Relaxed structures from a DFT study of these cases:
- HfCl4 adsorbed on a full inhibitor layer of acetylacetone (enol) (bound by Hacac + OH* → C5H7O2* + H2O; 3.6 per nm²), less one molecule per cell, on amorphous Al2O3 with 7.2 OH per nm²
- the reaction [C5H7O2]* + HfCl4 → Cl* + [C5H7O2]HfCl3* at a full inhibitor layer of acetylacetone (enol) (bound by Hacac + OH* → C5H7O2* + H2O; 3.6 per nm²), less one molecule per cell, on amorphous Al2O3 with 7.2 OH per nm²
- the reaction O-H* + HfCl4 → O-HfCl3* + HCl at a full inhibitor layer of acetylacetone (enol) (bound by Hacac + OH* → C5H7O2* + H2O; 3.6 per nm²) on amorphous Al2O3 with 7.2 OH per nm²
- the reaction O-H* + HfCl4 → O-HfCl3* + HCl at a full inhibitor layer of acetylacetone (enol) (bound by Hacac + OH* → C5H7O2* + H2O; 3.6 per nm²), less one molecule per cell, on amorphous Al2O3 with 7.2 OH per nm²
- the reaction [C5H7O2]* + HfCl4 → Cl* + [C5H7O2]HfCl3* at a full inhibitor layer of acetylacetone (enol) (bound by Hacac + OH* → C5H7O2* + H2O; 3.6 per nm²) on amorphous Al2O3 with 7.2 OH per nm²
- HfCl4 adsorbed on a full inhibitor layer of acetylacetone (enol) (bound by Hacac + OH* → C5H7O2* + H2O; 3.6 per nm²) on amorphous Al2O3 with 7.2 OH per nm²

They can include metastable forms and reference structures, such as a clean host or a free molecule. Learned potentials proposed many of the starting structures, and made any amorphous part.

A slab (Al36C20H38O65), relaxed in r2SCAN+rVV10 with the first 52 atoms held:
159
Lattice="10.3634 0 0 -0.0736 10.699 0 0 0 30" pbc="T T F"
H 0.559 4.656 6
H 9.607 0.713 6.199
H 5.632 10.403 6.731
O 0.467 5.129 6.829
O 9.748 10.666 6.761
H 9.216 6.821 7.071
O 5.081 10.394 7.52
H 5.85 3.325 7.611
H 1.074 0.032 7.696
O 8.667 6.339 7.703
O 9.895 2.857 7.856
O 7.309 9.059 7.923
O 7.394 1.112 8.008
O 5.21 2.731 8.013
O 2.407 3.369 8.13
Al 9.449 4.684 8.081
Al 1.776 5.05 8.104
O 2.843 6.349 8.106
Al 8.641 10.293 8.097
O 1.708 0.529 8.281
Al 1.059 2.227 8.485
Al 5.694 1.061 8.626
O 7.882 4.029 8.639
O 9.609 8.793 8.656
Al 8.473 2.212 8.85
Al 5.698 9.097 8.78
Al 8.071 7.672 8.858
O 3.776 9.044 9.201
Al 3.864 3.176 9.336
O 0.419 4.942 9.326
O 9.387 0.712 9.424
Al 3.141 7.388 9.432
O 4.031 1.361 9.509
O 6.329 7.542 9.528
Al 2.936 10.63 9.5
O 5.972 10.427 9.972
Al 6.879 4.149 10.114
O 0.801 2.328 10.245
O 5.134 4.168 10.174
Al 10.305 8.272 10.16
O 1.593 7.613 10.329
O 9.011 7.104 10.36
O 7.605 2.534 10.503
O 2.728 4.054 10.619
Al 0.226 0.58 10.739
O 4.096 6.629 10.674
Al 0.954 4.024 10.781
O 1.936 10.629 10.955
O 7.274 5.504 11.122
Al 5.875 6.843 11.183
O 9.971 9.604 11.252
Al 4.009 4.947 11.604
Al 8.881 5.949 11.727
Al 5.949 10.128 11.665
O 10.022 4.577 11.923
Al 8.072 1.823 12.069
Al 1.971 7.258 12.064
O 9.77 1.287 12.218
O 6.418 8.422 12.207
O 7.014 0.528 12.545
O 2.462 5.642 12.533
O 5.227 5.966 12.608
O 0.233 7.42 12.63
O 4.432 10.471 12.553
O 4.561 3.514 12.718
Al 2.562 10.374 12.687
Al 10.053 9.125 12.884
O 2.725 8.527 13.038
O 7.735 3.136 13.193
O 2.358 1.352 13.375
O 8.614 5.933 13.601
O 0.824 10.21 13.598
Al 0.396 1.236 13.737
Al 6.059 3.257 13.739
Al 3.538 2.557 13.805
Al 9.569 4.305 13.807
Al 7.08 8.423 13.896
O 0.402 2.991 14.008
O 8.841 8.605 14.047
Al 5.242 0.128 14.161
Al 2.284 5.309 14.258
Al 5.166 6.067 14.309
Al 9.994 6.999 14.41
O 5.092 1.846 14.463
H 1.222 3.27 14.508
O 0.581 5.505 14.544
O 2.743 3.747 14.777
O 3.514 6.532 14.817
O 6.61 9.927 14.77
O 6.037 4.622 14.852
O 6.506 7.084 14.857
Al 2.889 8.257 14.89
O 9.435 1.062 15.032
O 3.812 9.896 15.013
O 1.011 8.101 15.126
H 0.732 9.033 15.124
O 8.692 4.095 15.448
Al 7.542 5.535 15.387
Al 8.094 0.018 15.542
H 3.735 10.163 15.987
O 9.048 6.651 16.065
Al 8.983 2.533 16.228
O 7.423 1.504 16.289
O 0.406 2.592 16.734
O 3.039 8.284 16.706
H 2.761 3.6 16.943
O 8.604 9.73 16.873
H 0.787 0.005 16.988
H 0.923 5.396 16.99
H 1.171 7.123 16.976
H 6.956 1.353 17.132
O 6.804 5.62 17.132
C 9.527 6.427 17.268
O 3.685 0.114 17.461
C 0.62 6.333 17.471
H 0.765 9.023 17.475
H 2.905 2.01 17.625
H 2.994 5.883 17.557
H 4.702 6.2 17.633
C 0.987 2.88 17.842
C 2.464 2.999 17.805
C 3.509 7.938 17.843
C 0.422 10.009 17.783
C 9.302 10.045 17.934
O 8.52 2.883 18.041
C 3.741 6.478 18.071
C 7.36 5.856 18.241
C 8.711 6.191 18.351
H 0.863 6.285 18.53
O 6.59 0.215 18.588
C 3.693 10.282 18.589
H 2.863 3.405 18.734
H 0.934 10.294 18.698
C 3.765 8.879 18.824
C 0.282 3.051 19.034
C 9.254 2.994 19.075
H 3.752 6.227 19.131
C 8.749 10.351 19.153
H 9.175 6.16 19.326
H 5.826 4.924 19.403
C 7.361 10.588 19.429
C 6.543 5.739 19.488
H 4.421 1.322 19.639
H 5.984 6.671 19.615
C 3.728 0.496 19.793
H 4.003 8.534 19.823
H 2.719 0.911 19.877
H 0.831 3.22 19.951
H 9.435 10.405 19.989
H 7.474 3.053 20.258
C 8.552 3.053 20.401
H 7.175 5.604 20.363
H 3.893 10.675 20.719
H 6.202 9.624 20.924
C 6.921 10.445 20.875
H 8.832 2.181 20.997
H 8.857 3.937 20.965
H 6.472 0.647 21.199
H 7.746 10.231 21.553

A slab (Al36C20Cl4H38HfO65), relaxed in r2SCAN+rVV10 with the first 52 atoms held:
164
Lattice="10.3634 0 0 -0.0736 10.699 0 0 0 32.5" pbc="T T F"
H 0.559 4.656 6
H 9.607 0.713 6.199
H 5.632 10.403 6.731
O 0.467 5.129 6.829
O 9.748 10.666 6.761
H 9.216 6.821 7.071
O 5.081 10.394 7.52
H 5.85 3.325 7.611
H 1.074 0.032 7.696
O 8.667 6.339 7.703
O 9.895 2.857 7.856
O 7.309 9.059 7.923
O 7.394 1.112 8.008
O 5.21 2.731 8.013
O 2.407 3.369 8.13
Al 9.449 4.684 8.081
Al 1.776 5.05 8.104
O 2.843 6.349 8.106
Al 8.641 10.293 8.097
O 1.708 0.529 8.281
Al 1.059 2.227 8.485
Al 5.694 1.061 8.626
O 7.882 4.029 8.639
O 9.609 8.793 8.656
Al 8.473 2.212 8.85
Al 5.698 9.097 8.78
Al 8.071 7.672 8.858
O 3.776 9.044 9.201
Al 3.864 3.176 9.336
O 0.419 4.942 9.326
O 9.387 0.712 9.424
Al 3.141 7.388 9.432
O 4.031 1.361 9.509
O 6.329 7.542 9.528
Al 2.936 10.63 9.5
O 5.972 10.427 9.972
Al 6.879 4.149 10.114
O 0.801 2.328 10.245
O 5.134 4.168 10.174
Al 10.305 8.272 10.16
O 1.593 7.613 10.329
O 9.011 7.104 10.36
O 7.605 2.534 10.503
O 2.728 4.054 10.619
Al 0.226 0.58 10.739
O 4.096 6.629 10.674
Al 0.954 4.024 10.781
O 1.936 10.629 10.955
O 7.274 5.504 11.122
Al 5.875 6.843 11.183
O 9.971 9.604 11.252
Al 4.009 4.947 11.604
Al 8.881 5.953 11.729
Al 5.947 10.115 11.65
O 10.031 4.588 11.927
Al 8.061 1.825 12.073
Al 1.98 7.259 12.065
O 9.755 1.286 12.22
O 6.432 8.423 12.205
O 2.474 5.647 12.547
O 4.423 10.479 12.495
O 6.953 0.557 12.565
O 5.223 5.983 12.615
O 0.249 7.419 12.649
O 4.565 3.523 12.699
Al 2.566 10.387 12.68
Al 10.095 9.128 12.9
O 2.723 8.53 13.037
O 7.735 3.149 13.176
O 2.37 1.383 13.353
O 8.62 5.941 13.608
O 0.864 10.236 13.557
Al 0.421 1.238 13.723
Al 6.063 3.271 13.715
Al 3.543 2.58 13.797
Al 9.596 4.323 13.807
Al 7.091 8.415 13.899
O 0.411 2.993 14.006
O 8.853 8.616 14.048
Al 5.298 0.164 14.067
Al 2.293 5.337 14.278
Al 5.162 6.088 14.318
O 5.096 1.864 14.445
Al 9.992 7.009 14.426
H 1.229 3.275 14.505
O 0.586 5.515 14.558
O 6.617 9.927 14.748
O 2.763 3.771 14.779
O 6.035 4.629 14.827
O 3.512 6.579 14.845
O 6.515 7.085 14.871
Al 2.876 8.316 14.89
O 3.86 9.915 14.932
O 9.471 1.035 15.04
O 1.008 8.106 15.14
O 8.717 4.089 15.435
Al 7.552 5.518 15.376
Al 8.09 0.03 15.508
H 0.662 8.821 15.688
H 3.942 10.179 15.9
O 7.392 1.583 16.073
O 9.03 6.644 16.089
Al 9.04 2.515 16.176
H 6.618 1.695 16.633
O 0.48 2.596 16.671
O 3.066 8.428 16.744
H 1.152 6.35 16.853
H 2.866 3.621 16.973
O 6.804 5.463 17.1
O 4.58 0.172 17.253
C 9.473 6.478 17.316
Cl 8.66 9.619 17.258
H 2.955 1.974 17.502
H 2.97 6.036 17.482
H 4.722 6.031 17.59
C 0.523 6.781 17.626
H 0.711 7.855 17.627
C 3.854 7.982 17.66
C 1.049 2.88 17.778
C 2.538 2.95 17.77
O 8.59 2.645 18.002
C 3.814 6.51 17.963
C 7.368 5.601 18.223
C 4.936 10.182 18.207
C 8.691 6.024 18.353
C 4.693 8.794 18.406
H 0.715 10.367 18.429
H 0.785 6.383 18.604
H 2.937 3.261 18.735
H 2.147 9.456 18.9
H 5.961 1.23 19.009
C 9.326 2.832 19.03
C 0.335 3.056 18.967
H 3.76 6.335 19.04
H 2.183 0.526 19.118
C 5.867 0.17 19.244
H 5.231 8.328 19.224
C 1.525 10.31 19.168
H 5.916 4.437 19.265
H 9.148 5.99 19.33
H 6.789 10.417 19.26
C 6.57 5.29 19.448
H 5.939 6.15 19.68
H 0.872 3.28 19.879
H 5.439 0.047 20.243
H 7.585 2.867 20.275
H 7.211 5.118 20.308
C 8.657 2.709 20.365
C 0.924 10.107 20.505
H 8.814 1.688 20.728
O 0.403 8.951 20.736
H 9.088 3.395 21.096
H 1.441 1.375 21.202
C 0.969 0.437 21.45
Cl 0.315 6.015 21.506
Cl 7.497 8.116 21.466
Hf 9.683 8.057 22.245
C 0.258 0.336 22.639
O 9.941 9.955 22.994
H 0.678 2.361 23.24
C 0.119 1.489 23.57
H 9.424 1.748 23.657
Cl 9.662 7.358 24.493
H 0.449 1.189 24.567

A slab (Al36C15Cl4H32HfO64), relaxed in r2SCAN+rVV10 with the first 52 atoms held:
152
Lattice="10.3634 0 0 -0.0736 10.699 0 0 0 32.5" pbc="T T F"
H 0.559 4.656 6
H 9.607 0.713 6.199
H 5.632 10.403 6.731
O 0.467 5.129 6.829
O 9.748 10.666 6.761
H 9.216 6.821 7.071
O 5.081 10.394 7.52
H 5.85 3.325 7.611
H 1.074 0.032 7.696
O 8.667 6.339 7.703
O 9.895 2.857 7.856
O 7.309 9.059 7.923
O 7.394 1.112 8.008
O 5.21 2.731 8.013
O 2.407 3.369 8.13
Al 9.449 4.684 8.081
Al 1.776 5.05 8.104
O 2.843 6.349 8.106
Al 8.641 10.293 8.097
O 1.708 0.529 8.281
Al 1.059 2.227 8.485
Al 5.694 1.061 8.626
O 7.882 4.029 8.639
O 9.609 8.793 8.656
Al 8.473 2.212 8.85
Al 5.698 9.097 8.78
Al 8.071 7.672 8.858
O 3.776 9.044 9.201
Al 3.864 3.176 9.336
O 0.419 4.942 9.326
O 9.387 0.712 9.424
Al 3.141 7.388 9.432
O 4.031 1.361 9.509
O 6.329 7.542 9.528
Al 2.936 10.63 9.5
O 5.972 10.427 9.972
Al 6.879 4.149 10.114
O 0.801 2.328 10.245
O 5.134 4.168 10.174
Al 10.305 8.272 10.16
O 1.593 7.613 10.329
O 9.011 7.104 10.36
O 7.605 2.534 10.503
O 2.728 4.054 10.619
Al 0.226 0.58 10.739
O 4.096 6.629 10.674
Al 0.954 4.024 10.781
O 1.936 10.629 10.955
O 7.274 5.504 11.122
Al 5.875 6.843 11.183
O 9.971 9.604 11.252
Al 4.009 4.947 11.604
Al 8.876 5.957 11.722
Al 5.914 10.121 11.653
O 10.026 4.589 11.908
Al 8.044 1.825 12.082
Al 1.987 7.264 12.061
O 9.723 1.241 12.247
O 6.434 8.458 12.227
O 2.484 5.652 12.529
O 4.405 10.468 12.539
O 6.862 0.611 12.585
O 5.217 5.985 12.606
O 0.272 7.429 12.64
O 4.591 3.503 12.698
Al 2.547 10.387 12.692
Al 10.075 9.122 12.892
O 2.735 8.525 13.053
O 7.764 3.172 13.17
O 2.35 1.356 13.378
O 8.611 5.948 13.572
O 0.843 10.207 13.592
Al 6.086 3.245 13.746
Al 0.351 1.196 13.793
Al 3.538 2.56 13.769
Al 9.562 4.323 13.763
Al 7.12 8.476 13.933
O 0.357 2.97 13.997
O 8.879 8.553 14.034
Al 5.375 0.186 14.059
Al 2.282 5.311 14.242
Al 5.176 6.088 14.302
Al 9.992 7.011 14.413
O 5.066 1.857 14.482
H 1.196 3.255 14.464
O 0.585 5.521 14.5
O 2.736 3.748 14.724
O 6.053 4.638 14.808
O 3.51 6.537 14.846
O 6.504 7.117 14.841
O 6.69 9.991 14.803
Al 2.89 8.279 14.883
O 3.903 9.837 15
O 9.479 1.029 15.194
O 1.047 8.1 15.213
Al 7.555 5.567 15.335
O 8.769 4.193 15.425
H 0.663 8.948 15.483
Al 7.951 0.162 15.869
O 7.417 1.937 15.873
H 3.844 10.162 15.92
Al 9.155 2.623 16.132
O 9.016 6.676 16.071
H 6.691 2.158 16.462
O 0.618 2.824 16.588
H 3.194 2.749 16.849
H 0.84 5.274 16.751
H 3.424 7.069 16.8
O 8.996 9.728 16.846
O 3.227 8.017 16.87
O 6.739 5.552 17.035
H 1.135 6.963 17.076
C 9.481 6.271 17.239
O 6.772 0.146 17.385
C 0.567 6.103 17.411
H 2.808 4.301 17.549
C 1.233 2.906 17.7
C 2.693 3.222 17.688
Cl 3.09 0.054 17.78
H 0.726 8.875 17.859
O 8.766 2.668 17.979
C 9.18 9.781 18.119
C 7.307 5.582 18.161
C 8.664 5.913 18.292
H 0.807 5.848 18.435
C 7.144 0.189 18.601
H 3.158 2.949 18.634
C 0.04 9.116 18.669
Hf 3.577 8.621 18.827
C 0.569 2.793 18.924
C 9.551 2.73 19
Cl 5.847 8.247 18.958
C 8.312 10.398 19.012
H 5.464 5.373 19.203
H 9.148 5.726 19.241
H 10.125 8.197 19.19
C 6.513 5.114 19.334
H 5.176 0.448 19.39
H 6.162 1.877 19.391
H 6.59 4.024 19.361
H 0.528 9.77 19.393
C 6.188 0.799 19.574
Cl 2.91 6.487 19.632
H 1.142 2.846 19.838
H 8.572 10.412 20.062
H 6.883 5.513 20.277
H 7.979 2.279 20.394
C 8.926 2.806 20.359
H 6.459 0.611 20.611
H 8.734 3.852 20.61
Cl 3.034 9.644 20.912
H 9.599 2.409 21.117

A slab (Al36C15Cl4H32HfO64), relaxed in r2SCAN+rVV10 with the first 52 atoms held:
152
Lattice="10.3634 0 0 -0.0736 10.699 0 0 0 32.5" pbc="T T F"
H 0.559 4.656 6
H 9.607 0.713 6.199
H 5.632 10.403 6.731
O 0.467 5.129 6.829
O 9.748 10.666 6.761
H 9.216 6.821 7.071
O 5.081 10.394 7.52
H 5.85 3.325 7.611
H 1.074 0.032 7.696
O 8.667 6.339 7.703
O 9.895 2.857 7.856
O 7.309 9.059 7.923
O 7.394 1.112 8.008
O 5.21 2.731 8.013
O 2.407 3.369 8.13
Al 9.449 4.684 8.081
Al 1.776 5.05 8.104
O 2.843 6.349 8.106
Al 8.641 10.293 8.097
O 1.708 0.529 8.281
Al 1.059 2.227 8.485
Al 5.694 1.061 8.626
O 7.882 4.029 8.639
O 9.609 8.793 8.656
Al 8.473 2.212 8.85
Al 5.698 9.097 8.78
Al 8.071 7.672 8.858
O 3.776 9.044 9.201
Al 3.864 3.176 9.336
O 0.419 4.942 9.326
O 9.387 0.712 9.424
Al 3.141 7.388 9.432
O 4.031 1.361 9.509
O 6.329 7.542 9.528
Al 2.936 10.63 9.5
O 5.972 10.427 9.972
Al 6.879 4.149 10.114
O 0.801 2.328 10.245
O 5.134 4.168 10.174
Al 10.305 8.272 10.16
O 1.593 7.613 10.329
O 9.011 7.104 10.36
O 7.605 2.534 10.503
O 2.728 4.054 10.619
Al 0.226 0.58 10.739
O 4.096 6.629 10.674
Al 0.954 4.024 10.781
O 1.936 10.629 10.955
O 7.274 5.504 11.122
Al 5.875 6.843 11.183
O 9.971 9.604 11.252
Al 4.009 4.947 11.604
Al 8.875 5.95 11.722
Al 5.948 10.137 11.677
O 10.025 4.583 11.916
Al 8.091 1.83 12.058
Al 1.982 7.272 12.078
O 9.78 1.274 12.227
O 6.421 8.417 12.195
O 7.023 0.553 12.513
O 2.468 5.65 12.531
O 5.222 5.965 12.605
O 4.416 10.449 12.589
O 4.576 3.503 12.71
O 0.257 7.444 12.66
Al 2.538 10.359 12.684
Al 10.033 9.13 12.888
O 2.74 8.519 13.094
O 7.765 3.154 13.176
O 2.35 1.332 13.386
O 8.616 5.952 13.578
O 0.827 10.189 13.597
Al 6.079 3.216 13.74
Al 0.389 1.208 13.761
Al 3.526 2.555 13.78
Al 9.542 4.309 13.781
Al 7.077 8.401 13.886
O 0.36 2.973 14.007
O 8.839 8.594 14.061
Al 5.177 0.102 14.206
Al 2.27 5.292 14.245
Al 5.169 6.033 14.303
Al 9.99 7.008 14.425
O 5.053 1.827 14.458
H 1.176 3.256 14.51
O 0.577 5.515 14.537
O 2.722 3.732 14.746
O 6.572 9.917 14.69
O 6.045 4.594 14.839
O 3.514 6.498 14.839
O 6.492 7.069 14.854
Al 2.884 8.222 14.955
O 9.442 0.983 15.073
O 3.804 9.835 15.132
O 1.042 8.113 15.221
H 0.757 9.044 15.199
O 8.716 4.134 15.433
Al 7.535 5.532 15.398
Al 7.953 0.104 15.517
O 7.346 1.746 15.899
Al 9.034 2.543 16.138
O 9.021 6.661 16.068
H 3.95 10.039 16.077
H 6.559 1.855 16.444
O 0.456 2.638 16.61
H 1.129 5.843 16.778
H 3.769 7.099 16.822
O 3.33 7.961 16.88
O 8.223 9.874 16.969
O 5.449 0.29 17.148
H 2.815 3.72 17.067
O 6.77 5.565 17.121
H 2.927 1.994 17.264
C 9.512 6.364 17.257
H 0.926 7.497 17.299
C 0.599 6.472 17.495
C 1.033 2.805 17.738
C 2.512 2.898 17.716
O 8.569 2.631 17.94
Cl 1.87 10.187 18.014
C 7.369 5.664 18.231
C 8.019 9.987 18.249
C 5.851 0.466 18.322
C 8.738 5.954 18.312
H 0.825 6.137 18.5
H 9.622 8.631 18.578
H 2.915 3.037 18.712
H 5.101 2.363 18.868
C 0.326 2.883 18.94
Hf 2.852 8.184 18.919
C 6.97 10.623 18.867
C 9.306 2.751 18.983
Cl 3.412 5.851 18.985
C 9.085 9.405 19.114
H 3.987 1.045 19.202
C 5.035 1.337 19.242
H 9.229 5.857 19.269
H 5.895 4.651 19.39
H 9.818 10.174 19.372
C 6.603 5.471 19.489
H 6.012 6.372 19.676
H 0.874 2.997 19.865
H 7.054 10.685 19.943
H 8.681 8.998 20.04
H 7.542 2.866 20.186
Cl 4.643 8.884 20.208
H 5.387 1.311 20.271
C 8.61 2.699 20.307
H 7.265 5.316 20.338
Cl 1.208 7.931 20.606
H 8.753 1.705 20.742
H 9.035 3.42 21.007

A slab (Al36C15H32O64), relaxed in r2SCAN+rVV10 with the first 52 atoms held:
147
Lattice="10.3634 0 0 -0.0736 10.699 0 0 0 30" pbc="T T F"
H 0.559 4.656 6
H 9.607 0.713 6.199
H 5.632 10.403 6.731
O 0.467 5.129 6.829
O 9.748 10.666 6.761
H 9.216 6.821 7.071
O 5.081 10.394 7.52
H 5.85 3.325 7.611
H 1.074 0.032 7.696
O 8.667 6.339 7.703
O 9.895 2.857 7.856
O 7.309 9.059 7.923
O 7.394 1.112 8.008
O 5.21 2.731 8.013
O 2.407 3.369 8.13
Al 9.449 4.684 8.081
Al 1.776 5.05 8.104
O 2.843 6.349 8.106
Al 8.641 10.293 8.097
O 1.708 0.529 8.281
Al 1.059 2.227 8.485
Al 5.694 1.061 8.626
O 7.882 4.029 8.639
O 9.609 8.793 8.656
Al 8.473 2.212 8.85
Al 5.698 9.097 8.78
Al 8.071 7.672 8.858
O 3.776 9.044 9.201
Al 3.864 3.176 9.336
O 0.419 4.942 9.326
O 9.387 0.712 9.424
Al 3.141 7.388 9.432
O 4.031 1.361 9.509
O 6.329 7.542 9.528
Al 2.936 10.63 9.5
O 5.972 10.427 9.972
Al 6.879 4.149 10.114
O 0.801 2.328 10.245
O 5.134 4.168 10.174
Al 10.305 8.272 10.16
O 1.593 7.613 10.329
O 9.011 7.104 10.36
O 7.605 2.534 10.503
O 2.728 4.054 10.619
Al 0.226 0.58 10.739
O 4.096 6.629 10.674
Al 0.954 4.024 10.781
O 1.936 10.629 10.955
O 7.274 5.504 11.122
Al 5.875 6.843 11.183
O 9.971 9.604 11.252
Al 4.009 4.947 11.604
Al 5.901 10.114 11.639
Al 8.884 5.951 11.721
O 10.024 4.573 11.917
Al 8.028 1.829 12.084
Al 2.003 7.263 12.069
O 9.713 1.264 12.225
O 6.429 8.445 12.193
O 4.392 10.483 12.498
O 6.835 0.623 12.557
O 2.496 5.649 12.552
O 5.228 5.988 12.619
O 0.266 7.398 12.614
O 4.556 3.534 12.723
Al 2.547 10.396 12.686
Al 10.098 9.104 12.894
O 2.716 8.54 13.067
O 7.734 3.164 13.19
O 2.354 1.367 13.38
O 8.615 5.92 13.593
O 0.836 10.225 13.579
Al 6.058 3.289 13.743
Al 0.319 1.193 13.768
Al 3.53 2.567 13.805
Al 9.582 4.311 13.779
Al 7.126 8.45 13.877
Al 5.392 0.212 14.006
O 0.357 2.953 14.037
O 8.882 8.524 14.017
Al 2.306 5.319 14.279
Al 5.17 6.114 14.324
Al 10.013 6.988 14.386
O 5.089 1.881 14.471
H 1.203 3.24 14.49
O 0.59 5.485 14.498
O 6.714 9.972 14.692
O 2.73 3.742 14.799
O 6.537 7.116 14.84
O 6.047 4.655 14.852
O 3.516 6.556 14.872
Al 2.894 8.313 14.931
O 4.012 9.884 14.939
O 9.356 1.016 15.074
O 1.001 8.065 15.139
Al 7.572 5.566 15.334
O 8.74 4.143 15.445
H 0.634 8.821 15.618
Al 7.943 0.058 15.807
H 4.167 9.884 15.899
O 7.361 1.771 16.056
Al 9.056 2.545 16.107
O 9.118 6.636 16.085
O 0.513 2.502 16.613
H 6.66 1.98 16.676
O 3.079 8.5 16.739
O 9.117 9.83 16.832
H 0.981 5.148 16.863
H 3.026 2.823 16.952
H 1.292 6.875 16.959
O 6.824 5.7 17.08
H 2.748 1.109 17.205
C 9.617 6.239 17.234
H 3.311 7.667 17.152
O 6.561 10.332 17.208
C 0.719 6.065 17.403
C 2.583 2.1 17.643
C 1.112 2.342 17.72
H 0.793 8.815 17.92
O 8.676 2.676 17.975
C 9.102 9.46 18.062
C 7.408 5.795 18.191
C 8.796 5.95 18.308
C 6.705 9.812 18.353
H 0.967 5.942 18.456
H 3.061 2.139 18.621
H 4.675 9.234 18.573
C 0.07 9.146 18.666
C 7.949 9.394 18.841
C 0.436 2.372 18.95
C 9.419 2.544 19.004
H 0.465 10.075 19.092
C 5.462 9.688 19.181
H 9.261 5.787 19.271
H 5.775 6.488 19.336
H 6.018 4.75 19.418
C 6.539 5.711 19.408
H 5.114 10.691 19.445
H -0.015 8.414 19.469
H 8.022 9.001 19.846
H 0.994 2.253 19.867
H 5.624 9.118 20.095
C 8.703 2.559 20.321
H 7.1 5.84 20.333
H 8.032 1.697 20.363
H 8.082 3.454 20.385
H 9.387 2.524 21.168

A slab (Al36C15H32O64), relaxed in r2SCAN+rVV10 with the first 52 atoms held:
147
Lattice="10.3634 0 0 -0.0736 10.699 0 0 0 30" pbc="T T F"
H 0.559 4.656 6
H 9.607 0.713 6.199
H 5.632 10.403 6.731
O 0.467 5.129 6.829
O 9.748 10.666 6.761
H 9.216 6.821 7.071
O 5.081 10.394 7.52
H 5.85 3.325 7.611
H 1.074 0.032 7.696
O 8.667 6.339 7.703
O 9.895 2.857 7.856
O 7.309 9.059 7.923
O 7.394 1.112 8.008
O 5.21 2.731 8.013
O 2.407 3.369 8.13
Al 9.449 4.684 8.081
Al 1.776 5.05 8.104
O 2.843 6.349 8.106
Al 8.641 10.293 8.097
O 1.708 0.529 8.281
Al 1.059 2.227 8.485
Al 5.694 1.061 8.626
O 7.882 4.029 8.639
O 9.609 8.793 8.656
Al 8.473 2.212 8.85
Al 5.698 9.097 8.78
Al 8.071 7.672 8.858
O 3.776 9.044 9.201
Al 3.864 3.176 9.336
O 0.419 4.942 9.326
O 9.387 0.712 9.424
Al 3.141 7.388 9.432
O 4.031 1.361 9.509
O 6.329 7.542 9.528
Al 2.936 10.63 9.5
O 5.972 10.427 9.972
Al 6.879 4.149 10.114
O 0.801 2.328 10.245
O 5.134 4.168 10.174
Al 10.305 8.272 10.16
O 1.593 7.613 10.329
O 9.011 7.104 10.36
O 7.605 2.534 10.503
O 2.728 4.054 10.619
Al 0.226 0.58 10.739
O 4.096 6.629 10.674
Al 0.954 4.024 10.781
O 1.936 10.629 10.955
O 7.274 5.504 11.122
Al 5.875 6.843 11.183
O 9.971 9.604 11.252
Al 4.009 4.947 11.604
Al 5.901 10.114 11.639
Al 8.884 5.951 11.721
O 10.025 4.574 11.917
Al 8.027 1.829 12.083
Al 2.003 7.263 12.069
O 9.714 1.264 12.225
O 6.43 8.445 12.194
O 4.392 10.482 12.5
O 6.835 0.622 12.558
O 2.497 5.649 12.553
O 5.228 5.988 12.619
O 0.267 7.398 12.615
O 4.556 3.533 12.722
Al 2.547 10.396 12.686
Al 10.098 9.103 12.894
O 2.717 8.539 13.069
O 7.733 3.163 13.189
O 2.354 1.367 13.381
O 8.617 5.921 13.592
O 0.837 10.225 13.578
Al 6.058 3.289 13.741
Al 0.322 1.195 13.766
Al 3.53 2.566 13.805
Al 9.585 4.313 13.779
Al 7.127 8.449 13.877
Al 5.394 0.211 14.007
O 0.36 2.954 14.033
O 8.883 8.524 14.017
Al 2.307 5.318 14.279
Al 5.17 6.113 14.324
Al 10.014 6.988 14.387
O 5.09 1.88 14.471
H 1.205 3.241 14.488
O 0.591 5.485 14.499
O 6.717 9.971 14.693
O 2.732 3.742 14.799
O 6.537 7.116 14.84
O 6.047 4.655 14.851
O 3.516 6.555 14.874
Al 2.894 8.314 14.933
O 4.017 9.883 14.942
O 9.361 1.019 15.075
O 1.001 8.066 15.141
Al 7.571 5.565 15.331
O 8.739 4.142 15.442
H 0.631 8.82 15.62
Al 7.951 0.055 15.807
H 4.173 9.88 15.902
O 7.361 1.766 16.058
Al 9.055 2.547 16.107
O 9.118 6.633 16.087
O 0.513 2.518 16.612
H 6.659 1.97 16.677
O 3.081 8.499 16.74
O 9.131 9.827 16.822
H 0.992 5.155 16.866
H 3.028 2.806 16.959
H 1.287 6.885 16.962
O 6.824 5.689 17.077
H 2.736 1.089 17.171
C 9.617 6.232 17.234
H 3.305 7.665 17.156
O 6.579 10.321 17.213
C 0.72 6.07 17.405
C 2.579 2.071 17.632
C 1.109 2.32 17.715
H 0.815 8.811 17.91
O 8.677 2.674 17.976
C 9.129 9.466 18.056
C 7.411 5.763 18.188
C 8.799 5.922 18.304
C 6.729 9.793 18.353
H 0.969 5.949 18.458
H 3.056 2.082 18.611
H 4.709 9.182 18.564
C 0.106 9.183 18.651
C 7.981 9.39 18.839
C 0.432 2.314 18.944
C 9.416 2.497 19.001
H 0.508 10.136 19.012
C 5.488 9.643 19.179
H 9.265 5.749 19.264
H 6.027 4.681 19.384
C 6.546 5.642 19.405
H 5.779 6.419 19.357
H 5.121 10.637 19.45
H 0.041 8.499 19.497
H 8.062 9.007 19.847
H 0.987 2.152 19.857
H 5.657 9.069 20.088
H 8.009 1.622 20.32
C 8.698 2.471 20.317
H 7.107 5.744 20.332
H 8.095 3.375 20.419
H 9.378 2.384 21.162
